Relaxed structures from a DFT study of Mg at the Σ11 (113)[1-10] symmetric tilt grain boundary in fcc Cu

They can include metastable forms and reference structures, such as a clean host or a free molecule. Learned potentials proposed many of the starting structures, and made any amorphous part.

A slab (Cu175Mg), relaxed in r2SCAN with the first 24 atoms held:
176
Lattice="5.0567 -8.3857 0 5.0567 8.3857 0 0 0 35.59" pbc="T T F"
Cu 3.157 -3.975 16.061
Cu 5.686 -3.975 16.061
Cu 1.893 0.218 16.061
Cu 4.422 0.218 16.061
Cu 6.95 0.218 16.061
Cu 9.479 0.218 16.061
Cu 3.157 4.411 16.061
Cu 5.686 4.411 16.061
Cu 5.686 -6.247 17.254
Cu 1.893 -2.054 17.254
Cu 4.422 -2.054 17.254
Cu 6.95 -2.054 17.254
Cu 3.158 2.139 17.254
Cu 5.686 2.139 17.254
Cu 8.214 2.139 17.254
Cu 4.422 6.332 17.254
Cu 3.157 -3.977 18.452
Cu 5.686 -3.977 18.452
Cu 1.893 0.216 18.452
Cu 4.422 0.216 18.452
Cu 6.95 0.216 18.452
Cu 9.479 0.216 18.452
Cu 3.157 4.409 18.452
Cu 5.686 4.409 18.452
Cu 4.448 -4.371 6.508
Cu 6.977 -4.371 6.508
Cu 0.656 -0.178 6.508
Cu 3.184 -0.178 6.508
Cu 5.713 -0.178 6.508
Cu 8.241 -0.178 6.508
Cu 4.449 4.015 6.508
Cu 6.977 4.015 6.508
Cu 4.449 -6.658 7.433
Cu 3.184 -2.465 7.432
Cu 5.713 -2.465 7.432
Cu 8.241 -2.465 7.432
Cu 1.92 1.728 7.433
Cu 4.449 1.728 7.433
Cu 6.977 1.728 7.432
Cu 5.713 5.921 7.433
Cu 3.182 -4.777 8.56
Cu 5.711 -4.777 8.561
Cu 1.918 -0.584 8.561
Cu 4.446 -0.584 8.561
Cu 6.975 -0.584 8.561
Cu 9.503 -0.584 8.561
Cu 3.182 3.609 8.561
Cu 5.711 3.609 8.56
Cu 5.708 -7.044 9.625
Cu 1.915 -2.852 9.625
Cu 4.444 -2.852 9.625
Cu 6.972 -2.852 9.625
Cu 3.18 1.341 9.625
Cu 5.708 1.341 9.625
Cu 8.236 1.341 9.625
Cu 4.444 5.534 9.625
Cu 4.44 -5.135 10.71
Cu 6.968 -5.135 10.71
Cu 0.647 -0.942 10.71
Cu 3.176 -0.942 10.71
Cu 5.704 -0.942 10.71
Cu 8.233 -0.942 10.71
Cu 4.44 3.251 10.71
Cu 6.968 3.251 10.71
Cu 3.171 -3.225 11.783
Cu 5.699 -3.225 11.783
Cu 1.907 0.968 11.783
Cu 4.435 0.968 11.783
Cu 6.963 0.968 11.783
Cu 9.491 0.968 11.783
Cu 3.171 5.161 11.783
Cu 5.699 5.161 11.783
Cu 5.695 -5.515 12.871
Cu 1.903 -1.322 12.871
Cu 4.431 -1.323 12.871
Cu 6.959 -1.323 12.871
Cu 3.167 2.87 12.871
Cu 5.695 2.87 12.87
Cu 8.223 2.87 12.871
Cu 4.431 7.063 12.871
Cu 4.427 -3.605 13.929
Cu 6.956 -3.605 13.928
Cu 0.634 0.588 13.928
Cu 3.163 0.588 13.929
Cu 5.691 0.588 13.929
Cu 8.22 0.588 13.929
Cu 4.427 4.781 13.929
Cu 6.955 4.781 13.929
Cu 4.425 -5.893 15.046
Cu 3.161 -1.7 15.046
Cu 5.69 -1.7 15.046
Cu 8.218 -1.7 15.046
Cu 1.897 2.493 15.046
Cu 4.425 2.493 15.046
Cu 6.954 2.493 15.045
Cu 5.689 6.686 15.046
Cu 4.425 -5.894 19.46
Cu 3.161 -1.701 19.461
Cu 5.69 -1.701 19.46
Cu 8.218 -1.701 19.461
Cu 1.897 2.491 19.46
Cu 4.425 2.491 19.462
Cu 6.954 2.492 19.461
Cu 5.689 6.685 19.462
Cu 4.43 -3.605 20.586
Cu 6.958 -3.605 20.587
Cu 0.637 0.589 20.59
Cu 3.163 0.589 20.587
Cu 5.694 0.588 20.585
Cu 8.224 0.588 20.587
Cu 4.429 4.781 20.587
Cu 6.958 4.781 20.587
Cu 5.697 -5.516 21.633
Cu 1.905 -1.323 21.635
Cu 4.433 -1.324 21.633
Cu 6.961 -1.324 21.633
Cu 3.166 2.87 21.634
Cu 5.697 2.869 21.634
Cu 8.227 2.869 21.634
Cu 4.432 7.063 21.635
Cu 3.174 -3.226 22.733
Cu 5.7 -3.226 22.733
Cu 1.906 0.969 22.74
Cu 4.434 0.967 22.728
Cu 6.966 0.967 22.727
Cu 9.494 0.969 22.739
Cu 3.17 5.16 22.733
Cu 5.7 5.161 22.733
Cu 4.444 -5.131 23.802
Cu 6.965 -5.131 23.802
Cu 0.647 -0.938 23.797
Cu 3.179 -0.939 23.796
Cu 5.705 -0.942 23.797
Cu 8.23 -0.939 23.796
Cu 4.437 3.253 23.796
Cu 6.972 3.253 23.795
Cu 5.709 -7.035 24.902
Cu 1.921 -2.848 24.88
Cu 4.448 -2.85 24.888
Cu 6.971 -2.85 24.888
Cu 3.18 1.348 24.885
Cu 5.71 1.339 24.868
Cu 8.238 1.348 24.885
Cu 4.441 5.538 24.881
Cu 5.714 3.623 25.948
Cu 3.19 -4.76 25.966
Cu 5.714 -4.764 25.982
Cu 1.928 -0.56 25.951
Cu 4.45 -0.567 25.966
Cu 6.977 -0.568 25.966
Cu 9.499 -0.56 25.952
Cu 3.181 3.626 25.966
Cu 3.187 -2.48 27.029
Cu 5.716 -2.494 27.038
Cu 8.245 -2.48 27.03
Cu 4.459 1.701 27.008
Cu 6.974 1.7 27.009
Cu 5.717 5.887 27.011
Cu 4.461 -6.679 27.068
Cu 1.914 1.708 27.068
Cu 0.662 -0.231 28.096
Cu 4.464 4.032 28.142
Cu 6.973 4.032 28.142
Cu 4.448 -4.378 28.168
Cu 6.99 -4.378 28.167
Cu 3.182 -0.165 28.178
Cu 5.719 -0.176 28.161
Cu 8.255 -0.166 28.177
Cu 1.926 -2.084 29.085
Cu 4.454 -2.086 29.086
Cu 6.984 -2.087 29.086
Cu 3.27 2.131 29.071
Cu 5.718 2.118 29.072
Cu 8.168 2.131 29.072
Cu 4.457 6.302 29.085
Mg 5.72 -6.379 29.472

A slab (Cu176Mg), relaxed in r2SCAN with the first 24 atoms held:
177
Lattice="5.0567 -8.3857 0 5.0567 8.3857 0 0 0 35.59" pbc="T T F"
Cu 3.157 -3.975 16.061
Cu 5.686 -3.975 16.061
Cu 1.893 0.218 16.061
Cu 4.422 0.218 16.061
Cu 6.95 0.218 16.061
Cu 9.479 0.218 16.061
Cu 3.157 4.411 16.061
Cu 5.686 4.411 16.061
Cu 5.686 -6.247 17.254
Cu 1.893 -2.054 17.254
Cu 4.422 -2.054 17.254
Cu 6.95 -2.054 17.254
Cu 3.158 2.139 17.254
Cu 5.686 2.139 17.254
Cu 8.214 2.139 17.254
Cu 4.422 6.332 17.254
Cu 3.157 -3.977 18.452
Cu 5.686 -3.977 18.452
Cu 1.893 0.216 18.452
Cu 4.422 0.216 18.452
Cu 6.95 0.216 18.452
Cu 9.479 0.216 18.452
Cu 3.157 4.409 18.452
Cu 5.686 4.409 18.452
Mg 3.188 2.031 5.207
Cu 4.457 -4.373 6.5
Cu 6.985 -4.363 6.488
Cu 0.677 -0.164 6.476
Cu 3.186 -0.213 6.508
Cu 5.693 -0.163 6.476
Cu 8.241 -0.181 6.494
Cu 4.442 4.024 6.488
Cu 6.969 4.013 6.501
Cu 4.441 -6.658 7.425
Cu 3.185 -2.485 7.441
Cu 5.71 -2.455 7.421
Cu 8.241 -2.455 7.431
Cu 6.985 1.729 7.425
Cu 5.716 5.931 7.424
Cu 1.893 1.721 7.451
Cu 4.476 1.722 7.452
Cu 6.967 -0.573 8.545
Cu 9.511 -0.573 8.545
Cu 3.183 -4.782 8.558
Cu 5.71 -4.766 8.563
Cu 1.918 -0.592 8.573
Cu 4.446 -0.592 8.574
Cu 3.182 3.62 8.585
Cu 5.711 3.62 8.564
Cu 5.704 -7.041 9.625
Cu 1.916 -2.853 9.628
Cu 4.442 -2.853 9.628
Cu 6.969 -2.844 9.614
Cu 3.179 1.343 9.615
Cu 5.711 1.344 9.627
Cu 8.236 1.342 9.623
Cu 4.446 5.542 9.614
Cu 4.437 -5.133 10.715
Cu 6.963 -5.133 10.721
Cu 0.643 -0.94 10.714
Cu 3.175 -0.943 10.72
Cu 5.707 -0.94 10.715
Cu 8.232 -0.939 10.701
Cu 4.443 3.253 10.72
Cu 6.97 3.253 10.714
Cu 3.17 -3.224 11.786
Cu 5.7 -3.222 11.78
Cu 1.907 0.969 11.778
Cu 4.432 0.97 11.778
Cu 6.964 0.969 11.782
Cu 9.49 0.969 11.782
Cu 3.17 5.163 11.774
Cu 5.697 5.163 11.78
Cu 5.692 -5.515 12.877
Cu 1.901 -1.322 12.874
Cu 4.432 -1.322 12.875
Cu 6.962 -1.322 12.871
Cu 3.167 2.871 12.873
Cu 5.697 2.871 12.877
Cu 8.223 2.871 12.877
Cu 4.429 7.064 12.87
Cu 4.429 -3.604 13.929
Cu 6.957 -3.604 13.926
Cu 0.635 0.588 13.925
Cu 3.163 0.588 13.929
Cu 5.691 0.588 13.926
Cu 8.22 0.588 13.928
Cu 4.426 4.782 13.926
Cu 6.954 4.782 13.928
Cu 3.161 -1.7 15.047
Cu 5.69 -1.699 15.047
Cu 8.218 -1.7 15.046
Cu 1.897 2.493 15.046
Cu 4.425 2.493 15.046
Cu 5.689 6.685 15.046
Cu 4.425 -5.893 15.05
Cu 6.954 2.493 15.05
Cu 4.426 -5.895 19.462
Cu 3.16 -1.701 19.46
Cu 5.689 -1.701 19.461
Cu 8.218 -1.702 19.461
Cu 1.897 2.491 19.46
Cu 4.425 2.491 19.459
Cu 6.953 2.491 19.462
Cu 5.689 6.684 19.46
Cu 4.429 -3.605 20.587
Cu 6.957 -3.605 20.587
Cu 0.637 0.587 20.587
Cu 3.165 0.588 20.587
Cu 5.693 0.588 20.587
Cu 8.222 0.588 20.587
Cu 4.429 4.78 20.587
Cu 6.957 4.78 20.587
Cu 5.697 -5.517 21.634
Cu 1.903 -1.324 21.633
Cu 4.431 -1.324 21.633
Cu 6.96 -1.324 21.633
Cu 3.168 2.869 21.633
Cu 5.695 2.869 21.634
Cu 8.224 2.869 21.634
Cu 4.432 7.062 21.634
Cu 3.17 -3.226 22.734
Cu 5.699 -3.226 22.734
Cu 1.907 0.966 22.734
Cu 4.435 0.967 22.734
Cu 6.964 0.967 22.734
Cu 9.492 0.967 22.734
Cu 3.171 5.159 22.734
Cu 5.699 5.16 22.734
Cu 4.439 -5.134 23.796
Cu 6.968 -5.134 23.796
Cu 0.647 -0.941 23.797
Cu 3.175 -0.941 23.796
Cu 5.703 -0.941 23.796
Cu 8.232 -0.941 23.796
Cu 4.439 3.252 23.796
Cu 6.967 3.252 23.796
Cu 5.708 -7.042 24.886
Cu 1.915 -2.849 24.886
Cu 4.444 -2.849 24.886
Cu 6.972 -2.849 24.886
Cu 3.18 1.344 24.886
Cu 5.708 1.344 24.886
Cu 8.236 1.344 24.886
Cu 4.444 5.537 24.886
Cu 3.183 -4.761 25.96
Cu 5.712 -4.761 25.96
Cu 1.92 -0.569 25.961
Cu 4.448 -0.568 25.961
Cu 6.976 -0.568 25.96
Cu 9.505 -0.568 25.961
Cu 3.183 3.625 25.961
Cu 5.712 3.625 25.96
Cu 4.451 -6.685 27.032
Cu 3.187 -2.493 27.032
Cu 5.715 -2.492 27.032
Cu 8.243 -2.492 27.032
Cu 1.922 1.7 27.032
Cu 4.451 1.7 27.032
Cu 6.979 1.7 27.032
Cu 5.715 5.893 27.032
Cu 4.453 -4.374 28.155
Cu 6.981 -4.374 28.156
Cu 0.661 -0.181 28.155
Cu 3.189 -0.181 28.157
Cu 5.717 -0.182 28.155
Cu 8.245 -0.181 28.155
Cu 4.453 4.012 28.156
Cu 6.981 4.011 28.155
Cu 5.717 -6.279 29.083
Cu 1.925 -2.086 29.083
Cu 4.453 -2.086 29.084
Cu 6.981 -2.086 29.084
Cu 3.188 2.107 29.083
Cu 5.716 2.107 29.083
Cu 8.245 2.107 29.083
Cu 4.453 6.3 29.083

A slab (Cu175Mg), relaxed in r2SCAN with the first 24 atoms held:
176
Lattice="5.0567 -8.3857 0 5.0567 8.3857 0 0 0 35.59" pbc="T T F"
Cu 3.157 -3.975 16.061
Cu 5.686 -3.975 16.061
Cu 1.893 0.218 16.061
Cu 4.422 0.218 16.061
Cu 6.95 0.218 16.061
Cu 9.479 0.218 16.061
Cu 3.157 4.411 16.061
Cu 5.686 4.411 16.061
Cu 5.686 -6.247 17.254
Cu 1.893 -2.054 17.254
Cu 4.422 -2.054 17.254
Cu 6.95 -2.054 17.254
Cu 3.158 2.139 17.254
Cu 5.686 2.139 17.254
Cu 8.214 2.139 17.254
Cu 4.422 6.332 17.254
Cu 3.157 -3.977 18.452
Cu 5.686 -3.977 18.452
Cu 1.893 0.216 18.452
Cu 4.422 0.216 18.452
Cu 6.95 0.216 18.452
Cu 9.479 0.216 18.452
Cu 3.157 4.409 18.452
Cu 5.686 4.409 18.452
Cu 4.448 -4.371 6.508
Cu 6.977 -4.371 6.507
Cu 0.656 -0.178 6.508
Cu 3.184 -0.178 6.508
Cu 5.713 -0.178 6.508
Cu 8.241 -0.178 6.508
Cu 4.448 4.015 6.508
Cu 6.977 4.015 6.508
Cu 4.449 -6.658 7.432
Cu 3.184 -2.465 7.433
Cu 5.713 -2.465 7.432
Cu 8.241 -2.465 7.432
Cu 1.92 1.728 7.432
Cu 4.449 1.728 7.433
Cu 6.977 1.728 7.433
Cu 5.713 5.921 7.432
Cu 3.182 -4.777 8.561
Cu 5.711 -4.777 8.561
Cu 1.918 -0.584 8.561
Cu 4.447 -0.584 8.561
Cu 6.975 -0.584 8.561
Cu 9.503 -0.584 8.561
Cu 3.182 3.609 8.561
Cu 5.711 3.609 8.561
Cu 5.708 -7.045 9.625
Cu 1.915 -2.852 9.625
Cu 4.444 -2.852 9.625
Cu 6.972 -2.852 9.625
Cu 3.179 1.341 9.625
Cu 5.708 1.341 9.625
Cu 8.236 1.341 9.625
Cu 4.444 5.534 9.625
Cu 4.44 -5.135 10.71
Cu 6.968 -5.135 10.71
Cu 0.647 -0.942 10.71
Cu 3.176 -0.942 10.71
Cu 5.704 -0.942 10.71
Cu 8.232 -0.942 10.71
Cu 4.44 3.251 10.71
Cu 6.968 3.251 10.71
Cu 3.171 -3.225 11.783
Cu 5.699 -3.225 11.783
Cu 1.906 0.968 11.783
Cu 4.435 0.968 11.783
Cu 6.963 0.968 11.783
Cu 9.491 0.968 11.783
Cu 3.171 5.161 11.783
Cu 5.699 5.161 11.783
Cu 5.695 -5.516 12.871
Cu 1.903 -1.323 12.871
Cu 4.431 -1.323 12.871
Cu 6.959 -1.323 12.871
Cu 3.167 2.87 12.871
Cu 5.695 2.87 12.871
Cu 8.223 2.87 12.871
Cu 4.431 7.063 12.871
Cu 4.427 -3.605 13.929
Cu 6.955 -3.605 13.928
Cu 0.634 0.588 13.928
Cu 3.163 0.588 13.929
Cu 5.691 0.588 13.928
Cu 8.22 0.588 13.929
Cu 4.427 4.781 13.928
Cu 6.955 4.781 13.929
Cu 4.425 -5.893 15.046
Cu 3.161 -1.7 15.046
Cu 5.689 -1.7 15.046
Cu 8.218 -1.7 15.046
Cu 1.897 2.493 15.046
Cu 4.425 2.493 15.046
Cu 6.954 2.493 15.046
Cu 5.689 6.686 15.046
Cu 4.426 -5.894 19.461
Cu 3.161 -1.702 19.46
Cu 5.689 -1.701 19.459
Cu 8.218 -1.701 19.459
Cu 1.897 2.492 19.462
Cu 4.425 2.492 19.462
Cu 6.953 2.492 19.46
Cu 5.69 6.684 19.46
Cu 4.431 -3.605 20.587
Cu 6.958 -3.604 20.587
Cu 0.638 0.589 20.588
Cu 3.165 0.589 20.588
Cu 5.693 0.589 20.586
Cu 8.223 0.589 20.586
Cu 4.428 4.781 20.587
Cu 6.958 4.78 20.588
Cu 5.698 -5.514 21.636
Cu 1.904 -1.324 21.633
Cu 4.433 -1.323 21.63
Cu 6.961 -1.323 21.63
Cu 3.167 2.872 21.637
Cu 5.696 2.869 21.633
Cu 8.226 2.869 21.632
Cu 4.432 7.062 21.63
Cu 3.175 -3.226 22.732
Cu 5.703 -3.224 22.736
Cu 1.907 0.972 22.738
Cu 4.434 0.969 22.735
Cu 6.965 0.966 22.729
Cu 9.494 0.969 22.734
Cu 3.169 5.162 22.737
Cu 5.697 5.16 22.733
Cu 4.445 -5.132 23.798
Cu 6.968 -5.124 23.809
Cu 0.646 -0.94 23.79
Cu 3.178 -0.94 23.79
Cu 5.707 -0.942 23.792
Cu 8.231 -0.942 23.792
Cu 4.435 3.254 23.799
Cu 6.969 3.251 23.789
Cu 5.715 -7.031 24.891
Cu 1.917 -2.851 24.876
Cu 4.452 -2.85 24.889
Cu 6.973 -2.844 24.903
Cu 5.709 1.343 24.879
Cu 8.238 1.342 24.88
Cu 3.175 1.355 24.892
Cu 4.439 5.536 24.89
Cu 3.186 -4.764 25.946
Cu 1.921 -0.577 25.939
Cu 4.443 -0.567 25.942
Cu 9.512 -0.567 25.942
Cu 5.713 3.622 25.945
Cu 5.725 -4.748 25.994
Cu 6.977 -0.561 25.961
Cu 3.174 3.639 25.994
Cu 4.464 -6.674 27.022
Cu 3.189 -2.513 27.026
Cu 4.44 1.711 27.022
Cu 6.98 1.715 27.024
Cu 5.713 5.873 27.026
Cu 5.722 -2.474 27.053
Cu 8.237 -2.473 27.055
Cu 1.924 1.69 27.064
Cu 0.675 -0.252 28.122
Cu 3.177 -0.252 28.121
Cu 5.669 -0.131 28.12
Cu 8.296 -0.13 28.119
Cu 6.982 3.995 28.148
Cu 4.405 -4.414 28.157
Cu 4.503 3.972 28.157
Mg 6.982 -4.286 28.617
Cu 5.662 -6.438 29.127
Cu 1.926 -2.135 29.093
Cu 4.489 -2.121 29.091
Cu 6.983 -1.816 29.146
Cu 3.247 1.946 29.126
Cu 5.739 2.097 29.106
Cu 8.227 2.097 29.106
Cu 4.42 6.266 29.091
